Relaxed structures: amorphous SiO2/HfO2 with an oxide layer of 75% Zr and 25% Te

Each slab has the added oxide between SiO2 below and HfO2 above. Learned potentials melted, quenched and relaxed it. DFT then relaxed only its middle, for up to 12 steps.

A slab (Hf24O112Si24Te2Zr6), relaxed in r2SCAN:
168
Lattice="10.5 0 0 0 10.5 0 0 0 29" pbc="T T F"
O 6.88 1.986 5.141
O 9.453 3.037 5.13
O 0.9 5.006 5.234
O 8.8 5.603 5.355
O 7.811 8.13 5.376
O 8.746 0.333 5.514
O 3.539 5.602 5.532
O 6.226 5.941 5.634
Si 8.409 1.913 5.717
O 1.839 7.519 5.745
O 4.389 0.881 5.793
O 4.967 3.49 5.84
Si 9.922 4.499 5.75
Si 2.026 5.938 5.998
Si 7.684 6.596 5.977
O 2.057 10.131 6.045
Si 5.539 1.998 6.064
O 10.185 8.838 6.063
Si 8.664 9.329 6.124
Si 4.941 5.082 6.15
Si 1.22 8.806 6.487
Si 3.386 0.126 6.835
O 8.416 2.32 7.288
O 10.035 4.465 7.379
O 3.985 9.291 7.52
O 5.978 1.661 7.609
O 1.813 5.718 7.599
O 7.998 6.759 7.592
O 8.048 9.364 7.644
O 4.933 5.23 7.754
O 3.024 1.074 8.078
O 1.264 8.725 8.109
O 1.68 3.224 8.177
Si 0.859 4.606 8.293
O 5.887 7.891 8.303
Si 7.259 2.281 8.403
Si 7.469 8.053 8.444
Si 4.512 8.521 8.822
Si 2.732 2.355 8.999
O 6.732 3.691 9.008
Si 5.225 4.305 9.031
O 4.112 3.169 9.214
O 10.239 10.443 9.428
O 3.646 7.336 9.526
O 7.916 1.415 9.597
Si 0.919 9.325 9.57
O 0.407 4.923 9.811
O 7.823 8.082 10.001
O 4.779 9.565 10.035
O 5.195 5.292 10.313
O 2.242 9.957 10.256
Si 9.157 0.717 10.383
O 1.974 2.063 10.368
O 0.406 8.116 10.509
Si 3.979 6.308 10.733
O 2.682 5.367 10.929
Si 3.651 10.176 11.039
O 9.983 1.82 11.219
O 4.2 1.181 11.309
Si 1.136 5.011 11.258
O 8.503 10.175 11.421
Si 7.913 8.675 11.524
Si 1.029 2.09 11.682
Si 0.089 7.698 12.05
O 6.238 2.644 12.147
O 1.015 3.662 12.124
O 0.512 6.139 12.214
O 4.462 6.837 12.178
O 8.987 7.726 12.284
Te 6.882 4.374 12.431
O 6.564 8.636 12.37
O 3.512 9.413 12.465
Si 4.745 1.985 12.62
O 1.544 1.052 12.78
O 3.876 3.311 12.957
O 0.867 8.608 13.09
O 8.316 3.833 13.451
Zr 5.021 8.562 13.632
O 4.99 0.863 13.734
Te 3.732 5.241 13.709
O 5.738 4.913 13.935
Hf 1.867 9.995 14.074
O 4.237 6.935 14.754
O 3.661 9.401 14.967
O 0.109 0.169 15.091
O 0.717 3.367 15.053
Zr 9.226 3.928 15.264
O 6.109 9.436 15.316
O 2.66 1.141 15.51
O 3.531 4.521 15.486
Zr 4.734 0.619 15.794
O 5.422 2.511 15.798
O 1.529 8.605 15.815
O 10.305 5.527 15.962
O 7.675 5.061 16.068
O 8.589 8.15 16.109
Hf 0.929 1.66 16.193
Hf 5.71 4.33 16.326
O 9.08 2.318 16.443
Hf 1.656 4.769 16.359
Hf 10.287 9.18 16.54
Zr 3.443 8.116 16.698
Hf 7.008 8.921 17.092
O 2.178 6.46 17.247
O 5.381 7.61 17.16
Zr 8.883 6.288 17.437
O 6.259 0.406 17.521
O 0.783 0.205 17.622
O 1.272 3.314 17.625
O 3.951 9.976 17.553
O 6.721 3.365 17.847
O 4.639 4.852 17.924
Hf 7.834 1.696 17.999
O 10.424 7.607 17.97
O 8.756 10.157 17.97
O 7.433 7.255 18.356
O 9.349 4.723 18.531
O 3.481 7.653 18.955
O 4.026 1.995 19.109
Hf 4.966 0.276 19.25
Hf 5.464 7.08 19.209
Hf 1.54 7.154 19.161
O 9.257 1.967 19.325
Zr 5.295 3.534 19.339
Hf 10.444 0.217 19.43
Hf 0.177 3.563 19.402
O 6.033 8.974 19.704
O 6.494 1.697 19.793
O 1.291 5.278 19.845
O 1.149 1.76 19.9
O 6.201 5.352 19.948
O 1.096 9.01 19.881
O 5.141 0.109 21.504
O 10.39 0.107 21.501
O 5.139 3.607 21.505
O 10.389 3.602 21.497
O 5.139 7.107 21.504
O 10.387 7.106 21.497
O 2.42 0.106 21.695
O 7.67 0.111 21.699
O 2.42 3.608 21.692
O 7.668 3.609 21.698
O 2.419 7.106 21.697
O 7.669 7.11 21.704
Hf 1.305 1.856 21.978
Hf 6.554 1.86 21.988
Hf 1.307 5.355 21.979
Hf 6.557 5.359 21.989
Hf 1.307 8.857 21.98
Hf 6.557 8.861 21.987
Hf 3.892 0.106 23.087
Hf 9.144 0.109 23.087
Hf 3.89 3.606 23.087
Hf 9.145 3.607 23.085
Hf 3.893 7.106 23.089
Hf 9.147 7.107 23.088
O 2.748 1.859 23.504
O 5.19 1.857 23.464
O 7.999 1.86 23.512
O 10.442 1.857 23.457
O 2.748 5.356 23.509
O 5.191 5.358 23.463
O 8.001 5.358 23.515
O 10.443 5.355 23.454
O 2.748 8.857 23.51
O 5.191 8.856 23.46
O 8.001 8.863 23.514
O 10.443 8.852 23.456

A slab (Hf24O112Si24Te2Zr6), relaxed in r2SCAN:
168
Lattice="10.5 0 0 0 10.5 0 0 0 30" pbc="T T F"
O 8.882 0.385 5.299
O 0.942 1.291 5.393
O 3.593 0.827 5.527
O 0.524 9.231 5.522
O 6.196 0.616 5.612
O 0.556 6.672 5.754
Si 10.387 0.167 5.879
O 2.601 3.229 6.035
Si 7.65 1.052 6.145
Si 2.325 1.642 6.136
O 7.774 2.646 6.092
O 9.667 4.363 6.251
O 2.803 8.039 6.258
O 5.389 7.23 6.441
Si 1.197 8.036 6.375
Si 4.857 0.524 6.51
O 7.023 5.058 6.515
O 4.294 5.002 6.846
Si 0.125 5.529 6.82
Si 8.195 3.984 6.872
Si 5.708 5.776 7.103
Si 4.173 8.086 7.119
Si 2.924 4.26 7.25
O 4.696 9.592 7.211
O 10.269 0.291 7.49
O 1.544 5.079 7.48
O 7.701 0.554 7.697
O 2.305 1.253 7.739
O 4.858 1.587 7.768
O 9.619 6.216 7.914
O 0.794 8.129 7.972
O 8.791 8.791 8.394
Si 8.999 10.402 8.4
O 8.339 3.732 8.468
Si 3.509 1.893 8.645
O 3.883 7.493 8.613
O 3.242 3.494 8.655
O 5.988 5.991 8.691
Si 9.894 7.629 8.65
O 9.219 0.507 9.87
O 3.392 1.265 10.088
Si 8.459 4.024 10.075
O 10.189 7.534 10.213
Si 4.118 7.623 10.237
Si 6.241 5.797 10.258
O 7.821 5.498 10.433
O 10.036 4.055 10.463
O 3.972 9.199 10.611
O 5.714 7.312 10.697
O 7.681 2.945 10.997
O 5.374 4.637 10.97
O 3.31 6.548 11.12
Si 3.975 0.226 11.162
O 5.556 0.698 11.332
Te 6.926 9.472 11.357
Si 9.581 0.597 11.456
O 1.945 3.746 11.618
Si 0.365 3.5 11.746
Si 9.869 8.177 11.654
O 10.389 9.726 11.796
O 10.411 1.904 11.884
O 8.266 8.204 11.885
Zr 3.646 4.723 12.127
O 8.064 0.46 12.172
O 3.162 0.354 12.516
Zr 6.362 2.39 12.455
O 10.49 7.199 12.727
O 4.46 2.876 12.789
O 6.049 9.009 12.93
O 10.374 4.289 13.112
O 5.235 5.656 13.591
O 2.652 5.492 13.835
O 5.892 1.036 14.008
O 7.303 3.521 14.038
Hf 3.769 1.188 14.212
Zr 0.876 6.397 14.218
O 2.264 8.002 14.211
Zr 3.951 7.002 14.582
Hf 9.24 3.806 14.69
O 8.34 5.813 14.775
Hf 6.151 9.708 14.792
O 10.033 2.013 14.926
Zr 6.445 5.154 15.118
O 1.927 0.703 15.23
O 4.17 9.934 15.157
O 5.802 7.696 15.31
O 4.179 2.666 15.489
O 7.952 9.724 15.638
O 0.1 5.088 15.727
O 0.298 7.689 15.788
Si 0.584 1.336 15.933
Zr 1.983 9.111 16.034
O 4.464 5.418 16.069
O 10.458 10.354 16.41
Hf 9.112 6.634 16.53
O 3.488 7.738 16.482
O 6.286 3.566 16.841
O 8.777 3.911 16.827
Si 4.96 2.587 16.87
Si 8.925 9.905 16.906
O 7.06 6.282 16.979
O 0.966 2.398 17.09
O 5.416 1.158 17.376
Si 3.687 5.009 17.447
Hf 5.395 7.426 17.366
O 2.135 5.385 17.599
O 8.949 8.423 17.655
Hf 0.314 4.206 17.804
O 8.487 0.581 17.892
O 3.883 3.409 17.871
O 2.109 9.573 17.954
O 5.871 9.096 18.152
O 9.775 5.981 18.278
Te 7.7 3.769 18.483
O 4.38 6.058 18.499
O 9.434 3.034 19.014
Hf 5.951 0.306 19.131
O 7.119 2.178 19.503
O 1.225 4.145 19.566
Hf 9.405 0.97 19.706
Hf 9.391 7.682 19.666
O 10.211 9.62 19.696
O 4.075 1.119 19.806
Hf 2.557 2.642 19.821
Hf 2.561 6.215 19.798
O 1.117 1.157 19.898
O 0.916 7.44 19.941
Hf 1.758 9.529 19.863
O 3.412 8.08 19.976
O 7.672 10.175 20.149
O 3.568 4.454 20.195
O 7.819 6.597 20.182
O 5.401 9.853 21.154
O 5.351 6.368 21.341
O 5.379 2.844 21.435
O 8.893 1.255 21.681
O 8.941 8.209 21.711
O 2.862 2.598 21.806
O 8.724 4.447 21.784
O 2.901 6.346 21.839
Hf 4.407 8.1 21.824
O 2.875 9.872 21.795
Hf 4.454 1.083 21.916
Hf 4.524 4.626 21.943
Hf 7.332 2.841 22.119
Hf 7.332 6.345 22.119
Hf 7.332 9.842 22.122
O 6.442 1.092 22.744
O 6.444 4.593 22.737
O 6.441 8.092 22.746
O 0.417 2.832 22.775
O 0.416 6.338 22.778
O 0.416 9.836 22.787
Hf 9.854 1.09 23.491
Hf 9.856 4.591 23.479
Hf 9.854 8.091 23.487
O 3.494 1.088 23.665
Hf 2.168 2.837 23.712
O 3.496 4.592 23.663
Hf 2.169 6.339 23.714
O 3.498 8.091 23.675
Hf 2.169 9.836 23.717
O 8.64 2.84 23.838
O 8.638 6.335 23.834
O 8.637 9.836 23.845
O 1.129 1.091 24.561
O 1.129 4.585 24.551
O 1.128 8.085 24.559

A slab (Hf24O112Si24Te2Zr6), relaxed in r2SCAN:
168
Lattice="10.5 0 0 0 10.5 0 0 0 29" pbc="T T F"
O 8.595 2.858 5.042
O 0.786 3.398 5.218
O 10.207 0.818 5.306
O 5.875 2.416 5.363
O 2.65 5.409 5.38
O 3.262 2.797 5.517
Si 10.053 2.413 5.644
O 3.583 8.041 5.59
O 1.741 9.798 5.582
O 4.184 0.282 5.802
Si 7.246 3.088 5.943
Si 2.167 3.931 5.921
Si 4.482 1.883 6.047
O 9.866 8.601 6
Si 0.245 10.005 6.116
O 7.181 4.684 6.226
O 5.073 6.066 6.154
Si 3.532 6.531 6.194
O 7.477 7.368 6.192
Si 3.209 9.513 6.178
Si 6.567 6.095 6.729
Si 8.673 8.107 7.024
O 10.048 2.59 7.254
O 7.49 2.323 7.352
O 4.572 2.184 7.636
O 2.063 4.099 7.556
O 2.935 6.519 7.715
O 0.291 10.341 7.706
O 3.147 9.309 7.78
O 8.343 9.506 7.819
Si 8.811 2.454 8.274
O 6.499 6.269 8.35
O 8.938 7.068 8.293
Si 2.335 5.307 8.626
Si 9.527 10.202 8.716
O 8.831 3.791 9.136
O 9.032 1.154 9.212
Si 4.85 1.611 9.15
Si 3.502 9.559 9.303
O 4.823 10.495 9.268
Si 7.659 6.851 9.362
O 3.502 4.7 9.552
O 1.489 6.232 9.679
O 6.206 2.111 9.921
O 3.632 8.082 9.958
O 9.794 9.258 10.035
O 3.635 2.175 10.059
O 2.297 10.328 10.094
O 7.025 8.038 10.29
O 8.2 5.857 10.499
Si 8.795 4.38 10.626
Si 2.445 7.188 10.638
Si 3.599 3.635 10.741
O 10.286 4.46 11.228
Si 6.313 2.81 11.405
O 1.515 8.269 11.405
O 7.779 3.491 11.507
O 5.038 3.87 11.467
Si 1.808 9.874 11.569
O 2.319 3.606 11.733
O 3.129 6.266 11.746
Si 9.659 9.336 11.675
Si 6.886 8.581 11.847
O 8.117 9.688 11.986
O 0.327 10.436 12.025
O 5.567 9.427 12.205
Si 0.832 3.922 12.333
O 2.872 10.217 12.689
O 6.098 1.973 12.758
O 0.167 2.508 12.78
O 9.895 8.153 12.833
O 6.966 7.401 12.975
O 1.07 4.953 13.533
Zr 2.826 5.982 13.651
Zr 4.426 9.727 13.801
O 4.508 4.921 13.982
O 4.194 7.617 14.128
Te 10.016 1.529 14.234
Zr 5.291 3 14.338
O 6.885 4.278 14.251
Zr 6.195 6.249 14.457
O 1.619 7.583 14.459
O 4.436 1.102 14.611
Te 10.269 7.779 14.682
O 1.092 1.686 15.188
O 9.249 2.923 15.173
O 2.798 9.731 15.393
O 3.419 3.165 15.63
O 10.335 9.441 15.571
O 7.833 6.051 15.699
Hf 2.878 1.091 15.943
O 2.751 5.81 15.893
O 5.144 9.26 16.03
Hf 7.875 4.132 16.066
Zr 3.407 7.87 16.107
O 6.248 2.695 16.175
O 5.284 6.531 16.268
Si 3.003 4.393 16.582
O 1.724 3.995 17.501
O 1.823 8.276 17.471
O 1.644 0.984 17.671
O 4.173 1.023 17.676
O 9.31 3.96 17.673
O 9.602 0.944 17.835
O 4.149 4.457 17.794
O 9.593 7.978 17.804
Zr 0.23 9.538 17.777
O 6.741 4.465 17.87
Hf 5.418 9.627 17.93
Hf 0.321 2.611 18.135
O 4.173 7.839 18.082
Hf 5.685 2.576 18.189
O 6.699 0.649 18.297
Hf 5.636 6.272 18.259
O 6.731 8.201 18.4
Hf 2.873 0.901 19.399
Hf 8.346 0.995 19.411
Hf 8.279 4.449 19.398
Hf 8.474 7.69 19.39
Hf 2.641 7.943 19.407
Hf 2.827 4.474 19.479
O 1.832 6.146 19.473
O 7.123 2.697 19.599
O 7.128 6.114 19.626
O 1.57 9.703 19.562
O 1.727 2.655 19.658
O 4.322 2.6 19.792
O 9.245 9.645 19.808
O 4.258 9.766 19.759
O 9.633 2.625 19.858
O 4.386 5.97 19.875
O 9.576 6.036 19.906
O 3.155 0.872 21.521
O 8.405 0.878 21.515
O 3.151 4.375 21.519
O 8.4 4.377 21.516
O 3.154 7.875 21.522
O 8.403 7.869 21.519
O 0.431 0.87 21.717
O 5.683 0.872 21.708
O 0.429 4.372 21.721
O 5.678 4.372 21.709
O 0.43 7.866 21.72
O 5.68 7.872 21.71
Hf 4.565 2.621 22
Hf 9.816 2.621 22.003
Hf 4.564 6.122 21.999
Hf 9.814 6.119 22.009
Hf 4.564 9.622 22.003
Hf 9.818 9.619 22.002
Hf 1.902 0.869 23.106
Hf 7.152 0.872 23.098
Hf 1.903 4.369 23.107
Hf 7.149 4.371 23.1
Hf 1.902 7.868 23.109
Hf 7.149 7.87 23.101
O 0.753 2.62 23.533
O 3.195 2.621 23.473
O 6.001 2.622 23.526
O 8.443 2.624 23.471
O 0.755 6.119 23.539
O 3.198 6.122 23.475
O 6.002 6.122 23.524
O 8.444 6.121 23.48
O 0.753 9.618 23.532
O 3.195 9.624 23.478
O 6.003 9.622 23.527
O 8.444 9.624 23.469

A slab (Hf24O112Si24Te2Zr6), relaxed in r2SCAN:
168
Lattice="10.5 0 0 0 10.5 0 0 0 29" pbc="T T F"
O 2.804 2.815 5.129
O 8.186 3.61 5.111
O 4.209 0.537 5.34
O 5.684 2.677 5.277
O 9.304 6.249 5.367
O 7.726 0.898 5.495
O 0.268 4.088 5.45
O 0.856 7.983 5.552
Si 4.201 2.12 5.702
Si 7.235 2.443 5.785
Si 9.264 4.665 5.784
O 8.827 8.846 5.793
O 6.186 9.282 5.773
O 3.549 8.567 5.86
Si 1.425 3.113 6.021
Si 9.853 7.605 6.103
Si 4.667 9.713 6.161
Si 7.643 9.903 6.186
O 0.707 1.694 6.415
Si 2.077 8.446 6.535
O 1.689 9.894 7.14
O 4.124 2.274 7.308
O 8.797 4.752 7.338
O 7.365 2.613 7.407
O 1.978 3.761 7.406
Si 0.971 0.713 7.698
O 10.065 7.369 7.73
O 4.688 10.034 7.75
O 2.145 7.383 7.768
O 7.71 10.076 7.797
Si 2.926 2.761 8.275
Si 7.881 3.848 8.325
O 10.11 0.345 8.46
O 1.993 1.491 8.705
Si 0.854 7.152 8.733
O 6.889 5.016 8.869
Si 8.528 0.118 9.054
Si 5.649 10.393 9.148
O 0.735 5.668 9.432
O 7.042 0.847 9.532
O 3.557 3.548 9.535
O 8.558 3.123 9.599
O 6.09 8.992 9.872
O 4.495 0.635 10.002
O 0.849 8.139 10.019
O 8.722 9.481 10.193
Si 6.724 5.753 10.312
O 5.205 6.259 10.362
O 7.65 7.069 10.65
Si 7.403 8.687 10.815
Si 0.532 5.013 10.903
Si 3.183 3.654 11.11
O 1.56 3.807 11.149
Si 8.331 3.512 11.188
O 3.028 7.432 11.247
O 2.277 0.195 11.395
O 7.063 4.535 11.357
O 9.592 4.539 11.371
Si 3.825 0.701 11.458
Si 1.479 7.749 11.455
Si 4.269 6.46 11.661
O 3.685 2.305 11.832
O 3.739 4.934 11.919
O 0.843 6.277 11.988
O 8.193 2.202 12.09
O 7.289 9.3 12.317
O 1.071 8.819 12.583
O 4.601 10.39 12.594
Si 1.362 10.431 12.697
O 0.063 0.919 12.754
O 5.044 7.174 12.849
Zr 8.391 0.527 13.286
O 0.108 3.817 13.788
Zr 5.526 8.836 13.869
O 2.068 0.446 14.094
Zr 0.615 5.593 14.166
O 9.438 9.655 14.25
O 6.552 0.49 14.313
Te 5.046 1.739 14.382
O 9.778 7.041 14.507
Hf 0.642 2.027 14.553
O 2.587 5.761 14.571
O 9.041 1.837 14.864
O 2.511 3.064 14.987
O 6.144 3.138 14.984
O 6.84 7.928 15.021
Si 10.171 8.538 15.115
O 4.055 9.032 15.176
O 1.237 8.699 15.405
O 8.38 4.925 15.891
O 4.422 1.057 16.002
Zr 7.871 3.05 16.043
Te 2.754 4.57 16.056
Hf 2.598 10.062 16.068
O 0.826 4.864 16.209
Hf 7.984 6.874 16.202
O 0.916 1.304 16.378
O 9.41 8.351 16.537
O 6.747 2.518 17.621
O 6.637 6.873 17.664
O 9.23 2.937 17.768
O 3.774 6.981 17.855
O 1.339 9.8 17.858
O 3.848 10.003 17.883
O 3.92 2.763 17.951
O 9.094 6.468 18.048
O 6.444 10.007 17.957
Hf 5.221 1.24 18.186
Hf 10.299 4.755 18.163
Hf 0.089 1.247 18.301
Zr 5.263 8.295 18.258
O 9.351 10.131 18.324
O 1.187 3.393 18.542
O 1.083 6.283 18.511
Zr 10.465 8.234 18.483
Hf 7.793 2.967 19.516
Hf 2.778 6.639 19.518
Hf 2.831 2.922 19.55
O 6.79 4.703 19.6
Hf 7.693 6.441 19.573
Hf 2.616 9.969 19.566
Hf 7.766 10.049 19.569
O 1.508 1.17 19.682
O 6.643 1.291 19.796
O 6.656 8.23 19.811
O 1.468 8.32 19.893
O 4.036 1.162 19.983
O 9.24 1.446 20.002
O 9.344 4.692 19.961
O 3.53 4.797 19.99
O 9.185 8.219 20.021
O 4.038 8.338 20.013
O 2.809 3.014 21.676
O 8.059 3.022 21.679
O 2.814 6.52 21.675
O 8.062 6.519 21.681
O 2.812 10.025 21.68
O 8.063 10.019 21.68
O 0.087 3.02 21.876
O 5.337 3.017 21.873
O 0.09 6.518 21.869
O 5.34 6.52 21.877
O 0.089 10.019 21.878
O 5.342 10.02 21.871
Hf 4.223 1.268 22.164
Hf 9.475 1.268 22.164
Hf 4.226 4.768 22.159
Hf 9.473 4.769 22.164
Hf 4.228 8.27 22.161
Hf 9.476 8.268 22.164
Hf 1.561 3.017 23.263
Hf 6.808 3.018 23.264
Hf 1.562 6.517 23.259
Hf 6.812 6.518 23.267
Hf 1.561 10.018 23.265
Hf 6.811 10.019 23.263
O 2.854 1.27 23.639
O 8.103 1.271 23.635
O 2.856 4.768 23.629
O 8.105 4.77 23.639
O 2.856 8.27 23.631
O 8.106 8.268 23.637
O 0.413 1.269 23.691
O 5.662 1.268 23.69
O 0.414 4.771 23.689
O 5.663 4.768 23.688
O 0.415 8.266 23.69
O 5.664 8.272 23.692

A slab (Hf24O112Si24Te2Zr6), relaxed in r2SCAN:
168
Lattice="10.5 0 0 0 10.5 0 0 0 29" pbc="T T F"
O 7.322 1.73 5.112
O 6.641 9.567 5.192
O 9.236 10.458 5.221
O 0.609 8.67 5.337
O 7.77 4.581 5.43
O 7.495 7.1 5.378
O 1.306 0.767 5.581
O 10.034 6.24 5.643
Si 7.697 0.242 5.664
O 2.22 6.694 5.838
O 4.83 7.526 5.78
Si 6.352 8.117 5.924
Si 0.179 10.134 5.875
Si 7.357 3.101 6.019
Si 8.454 5.959 6.02
O 3.028 2.708 6.051
O 4.219 4.967 6.14
Si 0.727 7.261 6.138
Si 3.73 6.478 6.404
O 5.844 3.1 6.636
Si 1.938 1.7 6.753
Si 4.263 3.494 6.807
O 8.655 2.882 6.947
O 7.672 0.173 7.299
O 6.643 8.289 7.507
O 0.143 10.117 7.506
O 0.671 2.4 7.553
O 8.443 6.073 7.653
O 0.541 7.594 7.738
O 2.887 0.908 7.839
O 3.634 6.554 8.002
Si 9.725 2.888 8.135
Si 7.491 9.409 8.307
O 3.903 3.24 8.399
Si 0.024 8.908 8.586
O 10.012 4.357 8.769
O 8.912 8.804 8.802
O 5.156 1.075 9.035
Si 3.692 1.746 8.968
Si 9.188 5.704 9.111
O 9.369 1.967 9.419
Si 3.396 6.302 9.614
O 6.678 9.595 9.674
O 0.821 9.329 9.868
O 10.158 6.726 10.033
O 2.229 7.302 10.128
O 2.855 4.838 10.17
Si 5.416 10.444 10.171
O 2.847 1.587 10.336
O 8.084 5.329 10.253
O 4.724 6.782 10.431
O 4.024 9.667 10.451
Si 9.991 2.221 10.909
O 0.589 3.401 10.888
Zr 2.181 10.275 10.917
Si 0.932 6.993 11.048
O 0.259 0.881 11.441
Si 1.868 4.27 11.389
O 5.934 0.729 11.464
Si 7.706 5.478 11.816
O 8.757 2.424 11.92
O 1.207 5.673 11.942
O 6.806 6.805 12.03
Si 5.188 6.974 11.98
O 6.662 4.224 12.122
O 0.973 8.196 12.23
Zr 6.908 1.944 12.543
O 2.585 3.445 12.558
O 4.513 5.671 12.753
O 4.818 8.329 12.759
O 2.031 0.176 12.928
O 8.839 5.366 12.948
O 5.036 2.871 13.245
Si 5.436 4.444 13.25
Te 0.17 0.486 13.546
Zr 3.187 1.884 13.725
O 4.462 0.313 13.851
O 7.346 0.831 13.991
Te 1.325 7.776 14.228
Si 4.567 9.199 14.151
O 0.974 1.921 14.404
Si 9.521 5.619 14.426
O 9.947 7.187 14.433
O 0.331 4.698 14.575
O 6.097 4.779 14.647
O 0.618 9.444 14.745
O 3.181 8.636 14.784
O 5.783 9.178 15.215
O 3.098 2.546 15.546
O 8.576 5.305 15.729
Zr 6.562 0.469 15.808
Zr 1.314 3.625 15.946
O 8.211 2.184 15.997
Zr 6.998 3.805 16.145
O 5.613 2.196 16.239
O 0.479 2.486 17.24
O 7.792 0.074 17.446
O 0.517 4.928 17.383
O 2.904 3.964 17.5
O 5.186 0.118 17.568
O 2.714 0.307 17.581
Hf 3.872 1.978 17.646
O 5.679 4.392 17.61
O 2.67 7.283 17.666
O 7.903 7.412 17.671
O 10.408 7.507 17.701
O 10.305 0.139 17.804
Hf 9.108 1.838 17.814
O 5.125 7.356 17.774
O 8.297 3.867 17.892
Hf 9.172 5.79 17.897
Hf 3.788 9.021 18.008
Hf 3.906 5.673 18.137
Hf 9.102 9.02 18.182
Hf 1.219 3.861 19.105
Hf 6.418 0.307 19.215
Hf 1.29 0.45 19.163
O 2.429 2.171 19.243
Hf 1.248 7.307 19.211
Hf 6.519 7.345 19.219
O 7.636 1.944 19.297
Hf 6.688 3.869 19.314
O 5.113 2.149 19.399
O 2.324 9.116 19.403
O 2.412 5.547 19.515
O 7.668 5.662 19.457
O 10.347 2.174 19.641
O 7.588 9.131 19.556
O 5.123 5.595 19.734
O 10.32 5.615 19.661
O 5.016 9.14 19.662
O 10.328 9.018 19.757
O 0.973 0.36 21.337
O 6.223 0.361 21.327
O 0.972 3.858 21.334
O 6.22 3.863 21.327
O 0.974 7.364 21.332
O 6.222 7.36 21.325
O 3.695 0.364 21.519
O 8.948 0.361 21.527
O 3.691 3.861 21.518
O 8.946 3.863 21.526
O 3.696 7.362 21.526
O 8.944 7.364 21.521
Hf 4.811 2.113 21.806
Hf 10.063 2.112 21.818
Hf 4.809 5.611 21.808
Hf 10.059 5.615 21.812
Hf 4.811 9.113 21.806
Hf 10.063 9.112 21.817
Hf 2.23 0.361 22.918
Hf 7.475 0.36 22.913
Hf 2.225 3.86 22.916
Hf 7.472 3.861 22.913
Hf 2.225 7.361 22.917
Hf 7.472 7.361 22.912
O 0.931 2.113 23.294
O 3.375 2.112 23.335
O 6.179 2.114 23.28
O 8.62 2.111 23.339
O 0.927 5.616 23.285
O 3.369 5.608 23.337
O 6.175 5.612 23.284
O 8.617 5.614 23.336
O 0.933 9.111 23.292
O 3.375 9.115 23.336
O 6.179 9.113 23.281
O 8.621 9.109 23.34
